Relaxed crystal structures

Al5C3N (P63mc), relaxed in PBE:
{"group": "P6_3mc", "cell": {"a": 3.309, "c": 21.837}, "sites": [["Al", "2a", 0, 0, 0], ["Al", "2a", 0, 0, 0.1885], ["Al", "2b", "1/3", "2/3", 0.085], ["Al", "2b", "1/3", "2/3", 0.303], ["Al", "2b", "1/3", "2/3", 0.8948], ["C", "2a", 0, 0, 0.0987], ["C", "2a", 0, 0, 0.3456], ["C", "2b", "1/3", "2/3", 0.9819], ["N", "2b", "1/3", "2/3", 0.218]]}

Ta2CN (R-3m), relaxed in PBE:
{"group": "R-3m", "cell": {"a": 3.152, "c": 15.484}, "sites": [["Ta", "6c", 0, 0, 0.2569], ["C", "3a", 0, 0, 0], ["N", "3b", 0, 0, 0.5]]}

AlN (Fm-3m), relaxed in PBE:
{"group": "Fm-3m", "cell": {"a": 4.071}, "sites": [["Al", "4a", 0, 0, 0], ["N", "4b", 0.5, 0.5, 0.5]]}

Be4CN4 (Cmcm), relaxed in PBE:
{"group": "Cmcm", "cell": {"a": 6.778, "b": 6.346, "c": 5.41}, "sites": [["Be", "8e", 0.1683, 0, 0], ["Be", "8g", 0.3516, 0.2293, 0.25], ["C", "4c", 0, 0.3422, 0.25], ["N", "8f", 0, 0.2071, 0.0177], ["N", "8g", 0.191, 0.4632, 0.25]]}

Be5CN2 (I-4m2), relaxed in PBE:
{"group": "I-4m2", "cell": {"a": 2.966, "c": 12.542}, "sites": [["C", "2a", 0, 0, 0], ["N", "4e", 0, 0, 0.3382], ["Be", "2c", 0, 0.5, 0.25], ["Be", "4f", 0, 0.5, 0.0787], ["Be", "4f", 0, 0.5, 0.9048]]}

Be12C3N4 (R3), relaxed in PBE:
{"group": "R3", "cell": {"a": 7.884, "c": 7.284}, "sites": [["N", "3a", 0, 0, 0], ["C", "9b", 0.1305, 0.4125, 0.0184], ["N", "9b", 0.8711, 0.5853, 1.0015], ["Be", "9b", 0.2101, 0.0342, 0.112], ["Be", "9b", 0.7756, 0.9544, 0.9081], ["Be", "9b", 0.1422, 0.4385, 0.2706], ["Be", "9b", 0.8468, 0.5535, 0.7416]]}

Be13C5N2 (I-4m2), relaxed in PBE:
{"group": "I-4m2", "cell": {"a": 3.024, "c": 29.842}, "sites": [["C", "2a", 0, 0, 0], ["C", "4e", 0, 0, 0.4274], ["C", "4e", 0, 0, 0.1452], ["N", "4e", 0, 0, 0.2873], ["Be", "2c", 0, 0.5, 0.25], ["Be", "4f", 0, 0.5, 0.1786], ["Be", "4f", 0, 0.5, 0.1081], ["Be", "4f", 0, 0.5, 0.0361], ["Be", "4f", 0, 0.5, 0.9635], ["Be", "4f", 0, 0.5, 0.8903], ["Be", "4f", 0, 0.5, 0.8152]]}
